Relaxed structures from a DFT study of randomly placed Mo vacancies in MoSi2 (I4/mmm); 3.2 per 100 lattice sites, or 10% of the Mo sites

They can include metastable forms, forms that only their symmetry keeps from distorting, and reference structures, such as a clean host or a free molecule. Many lattices were held, and may come from another functional. Learned potentials proposed many of the starting structures, and made any amorphous part.

A periodic cell (57 Mo and 126 Si atoms), relaxed in PBEsol with the lattice free:
183
Lattice="-11.0752 4.7722 3.9198 6.3267 9.5405 7.8382 1.5815 7.9493 -11.7559" pbc="T T T"
Si 1.604 7.987 -9.109
Si -1.585 11.143 -9.106
Si 1.647 11.097 -9.089
Mo -0.001 6.362 -7.847
Mo -3.16 9.549 -7.829
Mo 0.008 9.552 -7.834
Mo -6.349 12.723 -7.832
Mo -0.006 12.716 -7.835
Si 1.64 8.004 -6.583
Si 1.66 11.117 -6.559
Si -1.571 7.95 -6.534
Si -7.91 11.117 -6.535
Si -1.592 11.124 -6.531
Si -4.779 11.153 -6.532
Si -3.226 6.422 -5.187
Si 0.017 6.373 -5.225
Si -6.282 9.499 -5.179
Si -3.219 9.498 -5.175
Si 3.154 9.545 -5.191
Si 0 9.553 -5.215
Si -3.165 12.711 -5.218
Si 0.022 12.699 -5.216
Si -6.406 12.769 -5.182
Si 3.28 12.829 -5.186
Si -6.4 15.838 -5.186
Si -3.163 15.902 -5.22
Si 0.013 15.914 -5.207
Si 3.208 15.9 -5.202
Si 6.207 15.779 -5.09
Mo -1.584 4.787 -3.928
Mo 1.575 4.767 -3.917
Mo -1.588 7.947 -3.921
Mo 1.573 7.951 -3.921
Mo -7.917 11.13 -3.913
Mo -4.754 11.132 -3.918
Mo -1.585 11.13 -3.921
Mo 1.598 11.135 -3.923
Mo -4.749 14.304 -3.922
Mo -1.58 14.308 -3.921
Mo 1.603 14.317 -3.919
Mo -4.747 17.479 -3.923
Mo 1.592 17.497 -3.909
Mo 4.743 17.497 -3.904
Si -3.226 6.412 -2.654
Si -3.226 9.488 -2.663
Si -6.396 12.771 -2.656
Si 3.226 12.781 -2.66
Si -6.386 15.847 -2.654
Si 3.212 15.855 -2.652
Si -0.051 3.161 -2.647
Si -0.019 6.339 -2.614
Si -9.51 9.534 -2.604
Si -6.275 9.493 -2.65
Si 3.157 9.543 -2.629
Si 0.002 9.555 -2.628
Si -3.16 12.709 -2.62
Si 0.004 12.715 -2.632
Si -3.174 15.918 -2.614
Si 0.006 15.914 -2.628
Si 6.311 15.871 -2.618
Si -4.631 4.656 -1.266
Si -1.649 4.756 -1.271
Si 1.558 4.768 -1.303
Si -7.931 7.944 -1.286
Si -4.759 7.937 -1.271
Si -1.575 7.949 -1.299
Si 1.571 7.944 -1.294
Si -7.904 11.107 -1.3
Si -4.767 11.149 -1.302
Si -1.598 11.111 -1.303
Si 4.752 11.137 -1.296
Si 1.598 11.152 -1.305
Si -4.735 14.31 -1.297
Si -1.58 14.313 -1.288
Si 1.583 14.306 -1.297
Si 4.752 14.32 -1.267
Si -4.807 17.508 -1.277
Si -1.605 17.496 -1.307
Si 1.613 17.498 -1.306
Si 4.75 17.492 -1.3
Mo -0.003 3.196 0.013
Mo -6.348 6.358 0.002
Mo -3.17 6.366 0.009
Mo 0 6.368 0.005
Mo -6.326 9.539 0.001
Mo -3.17 9.525 -0.005
Mo 0.004 9.548 -0.009
Mo 3.174 9.538 -0.001
Mo -6.335 12.734 0.007
Mo -3.159 12.716 0.007
Mo 0.005 12.718 -0.003
Mo 3.181 12.721 0
Mo -6.327 15.894 0.008
Mo -3.163 15.895 0.002
Mo 0.009 15.909 0.001
Mo 3.161 15.903 0.006
Mo -3.171 19.067 0.003
Mo -0.017 19.081 -0.003
Si -1.627 1.655 1.291
Si -4.699 4.714 1.262
Si -1.616 4.721 1.278
Si -7.943 4.771 1.297
Si 1.593 4.794 1.307
Si -7.934 7.94 1.29
Si -4.76 7.943 1.295
Si -1.569 7.952 1.299
Si 1.585 7.953 1.298
Si -7.923 11.121 1.291
Si -4.747 11.131 1.295
Si -1.578 11.126 1.29
Si 1.592 11.124 1.298
Si 4.754 11.112 1.285
Si -4.733 14.312 1.297
Si -1.566 14.332 1.299
Si 1.595 14.295 1.307
Si 4.737 14.337 1.302
Si -4.796 17.536 1.263
Si -1.591 17.486 1.3
Si 1.573 17.5 1.263
Si -6.347 3.19 2.621
Si -9.551 6.33 2.612
Si -6.324 6.337 2.614
Si -0.01 6.343 2.62
Si -3.159 6.362 2.63
Si 3.232 6.4 2.647
Si -6.337 9.53 2.624
Si -3.159 9.539 2.633
Si 0.02 9.543 2.622
Si 3.214 9.545 2.625
Si -6.328 12.708 2.626
Si -3.149 12.716 2.63
Si 0.008 12.724 2.623
Si -3.169 15.916 2.617
Si -3.161 19.085 2.621
Si 3.233 12.681 2.653
Si 6.26 12.676 2.662
Si 0.059 15.948 2.668
Mo -4.751 4.768 3.913
Mo 1.602 4.781 3.928
Mo -7.938 7.939 3.915
Mo -4.75 7.945 3.912
Mo 1.603 7.946 3.911
Mo -1.563 7.959 3.926
Mo -7.906 11.132 3.915
Mo -4.75 11.127 3.92
Mo -1.563 11.128 3.923
Mo 1.604 11.137 3.916
Mo -4.756 14.309 3.923
Mo -1.586 14.316 3.913
Mo 1.594 14.307 3.924
Mo -4.744 17.494 3.923
Mo -1.578 17.494 3.931
Si 3.275 6.444 5.142
Si 3.277 12.639 5.149
Si -9.52 6.347 5.186
Si -6.335 6.356 5.208
Si -3.152 6.363 5.212
Si 0.01 6.352 5.219
Si -6.351 9.513 5.218
Si 0.05 9.542 5.229
Si 3.35 9.541 5.158
Si -3.174 9.555 5.222
Si -6.323 12.73 5.2
Si -3.162 12.728 5.219
Si 0.003 12.736 5.219
Si -3.171 15.888 5.226
Si 0.067 15.925 5.194
Si -1.583 11.123 6.548
Si -1.579 14.331 6.532
Si 1.621 11.144 6.553
Si -4.804 11.169 6.574
Si 4.635 11.24 6.65
Si -4.81 14.307 6.563
Mo -3.167 9.538 7.836
Mo 6.288 9.541 7.828
Mo -3.189 12.724 7.835
Mo -0.006 12.722 7.838
Mo -3.221 15.892 7.848
Si -1.591 11.126 9.13
Si -4.781 11.15 9.104
Si 1.629 11.19 9.105
Si -5.012 14.309 9.098
Si -3.222 12.746 10.445

A periodic cell (57 Mo and 126 Si atoms), relaxed in PBEsol with the lattice free:
183
Lattice="-11.1079 4.7574 3.9155 6.3516 9.525 7.8304 -1.584 7.9378 -11.7492" pbc="T T T"
Si -1.58 7.927 -9.137
Si -7.924 11.101 -9.133
Si -4.708 11.159 -9.085
Mo -6.346 9.522 -7.838
Mo -3.163 9.526 -7.834
Mo -0.009 9.524 -7.825
Mo -6.343 12.695 -7.826
Si -4.741 11.152 -6.556
Si -1.682 11.222 -6.634
Si -4.673 14.207 -6.572
Si -4.755 7.948 -6.535
Si -1.582 7.934 -6.528
Si -11.084 11.129 -6.534
Si -7.94 11.088 -6.524
Si 1.579 14.272 -6.532
Si -3.169 6.339 -5.218
Si 0.021 6.376 -5.223
Si -9.574 9.48 -5.179
Si -6.331 9.54 -5.226
Si -3.156 9.549 -5.182
Si -0.085 9.608 -5.178
Si -0.007 12.663 -5.199
Si -9.456 12.755 -5.168
Si -6.391 12.759 -5.177
Si -9.459 15.807 -5.185
Si -6.386 15.831 -5.202
Si 0.002 15.863 -5.219
Si 3.176 15.87 -5.209
Si -3.07 12.59 -5.127
Mo -1.579 4.78 -3.92
Mo -4.78 7.929 -3.914
Mo -1.591 7.945 -3.914
Mo -7.938 7.952 -3.918
Mo -11.102 11.107 -3.921
Mo -7.926 11.117 -3.909
Mo -4.758 11.111 -3.916
Mo 1.591 11.112 -3.929
Mo -4.748 14.289 -3.929
Mo -1.589 14.285 -3.921
Mo 1.593 14.287 -3.917
Mo -1.58 17.448 -3.913
Mo -4.756 17.461 -3.912
Si -9.571 9.48 -2.655
Si -3.135 9.571 -2.661
Si -3.131 12.652 -2.652
Si -0.044 12.651 -2.667
Si -6.402 12.76 -2.655
Si -9.472 15.808 -2.657
Si -6.403 15.82 -2.671
Si 0.008 3.188 -2.618
Si -6.365 6.328 -2.615
Si -3.18 6.353 -2.622
Si 0.007 6.356 -2.615
Si -6.34 9.531 -2.612
Si -0.027 9.552 -2.649
Si 3.173 12.709 -2.621
Si -9.486 12.758 -2.641
Si -3.174 15.883 -2.613
Si 0.005 15.872 -2.625
Si 3.189 15.859 -2.62
Si -4.769 4.767 -1.297
Si -1.585 4.758 -1.289
Si -11.115 7.933 -1.277
Si -7.922 7.927 -1.3
Si -4.749 7.947 -1.293
Si -1.581 7.943 -1.3
Si 1.619 7.909 -1.265
Si -7.948 11.092 -1.294
Si -4.772 11.124 -1.307
Si -1.573 11.106 -1.28
Si 1.591 11.101 -1.308
Si -7.939 14.28 -1.281
Si -4.744 14.268 -1.306
Si -1.58 14.29 -1.297
Si 1.582 14.281 -1.304
Si -4.775 17.441 -1.3
Si -7.919 17.484 -1.313
Si -1.589 17.475 -1.301
Si 1.593 17.463 -1.296
Si -4.749 20.642 -1.279
Mo -3.185 3.177 -0.001
Mo -0.008 3.177 0.002
Mo -9.525 6.344 -0.007
Mo -6.34 6.349 0
Mo -3.155 6.348 0.009
Mo 0.004 6.341 0.005
Mo -9.52 9.506 0.004
Mo -6.349 9.527 0.017
Mo -3.171 9.531 -0.013
Mo 0 9.527 -0.013
Mo 3.176 9.521 -0.005
Mo -9.511 12.698 0.001
Mo -6.351 12.698 -0.004
Mo -3.161 12.695 -0.009
Mo 0.014 12.698 -0.002
Mo 3.184 12.687 0.002
Mo -6.355 15.869 -0.005
Mo -3.18 15.872 0.012
Mo 0.002 15.874 -0.002
Mo 3.177 15.883 -0.007
Mo -6.327 19.047 0.002
Mo -3.18 19.048 -0.008
Si -7.976 4.717 1.25
Si -1.587 1.584 1.292
Si -4.763 4.767 1.3
Si -1.587 4.753 1.282
Si 1.651 4.794 1.27
Si -7.922 7.925 1.302
Si -4.758 7.933 1.303
Si -1.579 7.942 1.297
Si 1.636 7.873 1.257
Si -7.94 11.107 1.273
Si -4.759 11.111 1.293
Si -1.58 11.105 1.282
Si 1.593 11.098 1.298
Si 4.82 14.241 1.252
Si -7.92 14.295 1.299
Si -4.768 14.264 1.303
Si -1.595 14.305 1.3
Si 1.594 14.293 1.291
Si -4.757 17.455 1.274
Si -1.577 17.465 1.287
Si -0.025 3.237 2.639
Si -6.346 6.341 2.614
Si 3.172 6.342 2.628
Si -9.531 6.354 2.614
Si -3.181 9.505 2.615
Si 0.029 9.5 2.61
Si 3.198 9.547 2.609
Si -3.167 12.704 2.62
Si 0.004 12.698 2.625
Si 3.178 12.698 2.624
Si 0 15.869 2.623
Si -3.119 6.301 2.661
Si -0.035 6.302 2.655
Si -9.465 9.566 2.661
Si -6.38 9.571 2.663
Si -6.406 12.65 2.651
Si -6.292 15.91 2.656
Si -3.222 15.927 2.657
Si -6.288 18.997 2.66
Mo -7.921 4.772 3.915
Mo 1.592 4.766 3.912
Mo -7.929 7.931 3.919
Mo -4.759 7.926 3.917
Mo -1.574 7.927 3.91
Mo 1.615 7.94 3.908
Mo -4.751 11.127 3.914
Mo -1.603 11.089 3.912
Mo 1.583 11.11 3.914
Mo 4.771 11.119 3.915
Mo -4.754 14.285 3.916
Mo -1.586 14.279 3.917
Mo 1.594 14.286 3.916
Si -0.021 6.319 5.182
Si -9.543 6.366 5.224
Si -6.329 6.359 5.195
Si -3.196 9.487 5.223
Si -0.002 9.53 5.214
Si 3.181 9.531 5.206
Si -6.375 9.585 5.176
Si -6.408 12.645 5.176
Si -3.165 12.706 5.196
Si 0.001 12.695 5.206
Si 3.175 12.697 5.204
Si -6.272 15.899 5.187
Si -3.22 15.924 5.171
Si -1.585 7.941 6.525
Si 1.587 11.1 6.538
Si 4.781 11.093 6.531
Si -4.7 11.152 6.567
Si -1.642 11.153 6.577
Si -4.725 14.215 6.562
Si -1.648 14.247 6.562
Mo -6.354 9.517 7.825
Mo 3.181 9.521 7.829
Mo -6.343 12.676 7.83
Mo -0.004 12.697 7.825
Si 1.601 11.115 9.131
Si -4.696 11.153 9.095
Si -1.635 11.155 9.085
Si -4.708 14.223 9.083
Mo -4.745 14.278 11.734

A periodic cell (57 Mo and 126 Si atoms), relaxed in PBEsol with the lattice free:
183
Lattice="-4.754 -4.7686 11.751 -9.5113 9.539 -0.0005 -6.3398 -9.5373 -7.8345" pbc="T T T"
Mo -6.338 -9.536 -7.833
Si -11.151 -4.821 -6.557
Si -7.931 -7.956 -6.542
Si -14.266 -1.595 -6.539
Si -9.518 -6.362 -5.219
Si -6.332 -6.362 -5.208
Si -12.665 -3.174 -5.208
Si -9.485 -3.173 -5.2
Si -15.837 0.002 -5.212
Si -12.662 0 -5.217
Mo -7.923 -11.122 -3.917
Mo -11.094 -7.953 -3.908
Mo -7.919 -7.945 -3.91
Mo -14.256 -4.767 -3.908
Mo -11.101 -4.783 -3.921
Mo -7.928 -4.781 -3.919
Mo -4.762 -4.771 -3.916
Mo -14.244 -1.587 -3.917
Mo -11.066 -1.59 -3.917
Mo -14.239 1.587 -3.921
Mo -11.047 1.579 -3.915
Si -9.248 0.014 -2.781
Si -9.452 -3.139 -2.656
Si -9.506 -9.537 -2.643
Si -12.683 -6.389 -2.615
Si -9.51 -6.353 -2.611
Si -6.34 -6.37 -2.613
Si -15.857 -3.162 -2.619
Si -12.646 -3.165 -2.614
Si -3.186 -3.183 -2.625
Si -6.46 -3.07 -2.648
Si -15.829 0.002 -2.623
Si -12.637 0.001 -2.617
Si -6.535 0.082 -2.643
Si -9.451 3.138 -2.647
Si -12.644 3.172 -2.623
Si -11.058 -7.991 -1.265
Si -7.964 -7.999 -1.258
Si -14.252 -4.772 -1.289
Si -11.093 -4.765 -1.304
Si -7.908 -4.772 -1.3
Si -4.778 -4.75 -1.298
Si -14.251 -1.604 -1.3
Si -4.787 -1.585 -1.312
Si -1.598 -1.59 -1.285
Si -17.477 -1.54 -1.261
Si -11.019 -1.545 -1.283
Si -11.001 1.538 -1.277
Si -14.244 1.604 -1.301
Si -4.766 1.568 -1.281
Si -11.086 4.761 -1.311
Si -7.921 4.79 -1.278
Si -8.024 -1.496 -1.194
Si -7.57 1.957 -1.15
Mo -9.509 -12.706 -0.001
Mo -12.684 -6.373 0.001
Mo -9.508 -6.361 0.003
Mo -6.338 -6.368 -0.001
Mo -15.849 -3.194 -0.002
Mo -12.669 -3.176 0.001
Mo -9.511 -3.197 0.009
Mo -6.35 -3.172 0.002
Mo -3.173 -3.178 -0.004
Mo -15.829 -0.003 -0.003
Mo -12.662 -0.003 -0.001
Mo -6.322 -0.015 0.015
Mo -3.176 -0.001 0.012
Mo -12.659 3.179 -0.009
Mo -9.505 3.202 -0.001
Mo -3.184 3.166 -0.004
Mo -9.513 6.357 0.006
Si -8.063 1.453 1.231
Si -11.06 -11.09 1.262
Si -14.346 -8.02 1.268
Si -11.055 -7.993 1.265
Si -7.969 -8.003 1.26
Si -17.434 -4.767 1.295
Si -14.253 -4.772 1.28
Si -11.112 -4.784 1.293
Si -7.911 -4.781 1.303
Si -4.759 -4.77 1.277
Si -14.259 -1.606 1.294
Si -11.052 -1.56 1.259
Si -7.97 -1.554 1.272
Si -4.751 -1.595 1.298
Si -1.587 -1.594 1.29
Si -17.479 -1.54 1.256
Si -11.033 1.546 1.252
Si -14.255 1.606 1.292
Si -4.823 1.649 1.269
Si -7.858 4.72 1.273
Si -11.096 4.777 1.292
Si -12.695 -9.543 2.607
Si -9.515 -9.543 2.646
Si -15.847 -6.363 2.612
Si -12.696 -6.414 2.605
Si -9.509 -6.363 2.621
Si -6.352 -6.375 2.616
Si -19.023 -3.184 2.618
Si -15.868 -3.164 2.615
Si -12.663 -3.163 2.613
Si -9.513 -3.196 2.62
Si -6.349 -3.168 2.622
Si -3.172 -3.185 2.619
Si -15.843 0 2.622
Si -12.685 0.009 2.616
Si -6.334 0.004 2.612
Si -3.189 0.016 2.621
Si -12.662 3.174 2.614
Si -9.501 3.199 2.613
Si -6.362 3.161 2.636
Si -9.486 6.345 2.624
Si -9.525 -0.007 2.657
Mo -11.103 -11.129 3.913
Mo -14.287 -7.972 3.895
Mo -11.1 -7.956 3.915
Mo -7.93 -7.954 3.918
Mo -17.438 -7.939 3.914
Mo -17.429 -4.776 3.916
Mo -14.254 -4.768 3.917
Mo -11.115 -4.78 3.92
Mo -7.926 -4.769 3.914
Mo -4.759 -4.772 3.914
Mo -17.439 -1.584 3.914
Mo -14.26 -1.59 3.913
Mo -11.099 -1.589 3.923
Mo -7.942 -1.588 3.913
Mo -4.752 -1.588 3.926
Mo -14.267 1.599 3.911
Mo -11.088 1.587 3.915
Mo -7.937 1.581 3.907
Mo -11.097 4.774 3.919
Si -12.689 -9.545 5.218
Si -9.528 -9.526 5.221
Si -15.833 -6.354 5.22
Si -12.691 -6.372 5.181
Si -6.35 -6.359 5.21
Si -9.526 -6.349 5.222
Si -19.016 -3.182 5.21
Si -15.836 -3.182 5.216
Si -12.68 -3.185 5.202
Si -9.521 -3.197 5.223
Si -3.172 -3.182 5.212
Si -6.349 -3.15 5.222
Si -15.828 -0.012 5.222
Si -12.691 0.019 5.22
Si -9.528 -0.016 5.214
Si -6.344 -0.007 5.225
Si -12.669 3.171 5.212
Si -9.514 3.19 5.217
Si -14.191 -4.791 6.541
Si -7.934 -4.761 6.537
Si -4.774 -4.761 6.54
Si -14.277 1.611 6.534
Si -11.096 4.771 6.535
Si -11.15 -7.91 6.577
Si -7.941 -7.946 6.553
Si -11.172 -4.766 6.564
Si -11.182 -1.65 6.582
Si -17.422 -1.581 6.551
Si -14.192 -1.639 6.574
Si -4.721 -1.553 6.57
Si -8.003 -1.544 6.577
Si -11.039 1.534 6.576
Si -7.983 1.539 6.569
Mo -6.367 -6.353 7.839
Mo -9.552 -6.344 7.831
Mo -9.522 -3.193 7.832
Mo -6.354 -3.177 7.832
Mo -15.837 0.009 7.826
Mo -12.699 0.045 7.832
Mo -6.355 -0.005 7.834
Mo -12.694 3.202 7.831
Mo -9.518 3.168 7.83
Si -11 -1.474 9.03
Si -7.953 -4.764 9.134
Si -4.775 -4.762 9.123
Si -7.964 -1.58 9.104
Si -14.275 1.601 9.134
Si -11.075 1.577 9.099
Si -6.348 -3.166 10.443
Si -9.63 -0.11 10.548
Si -12.681 3.174 10.452
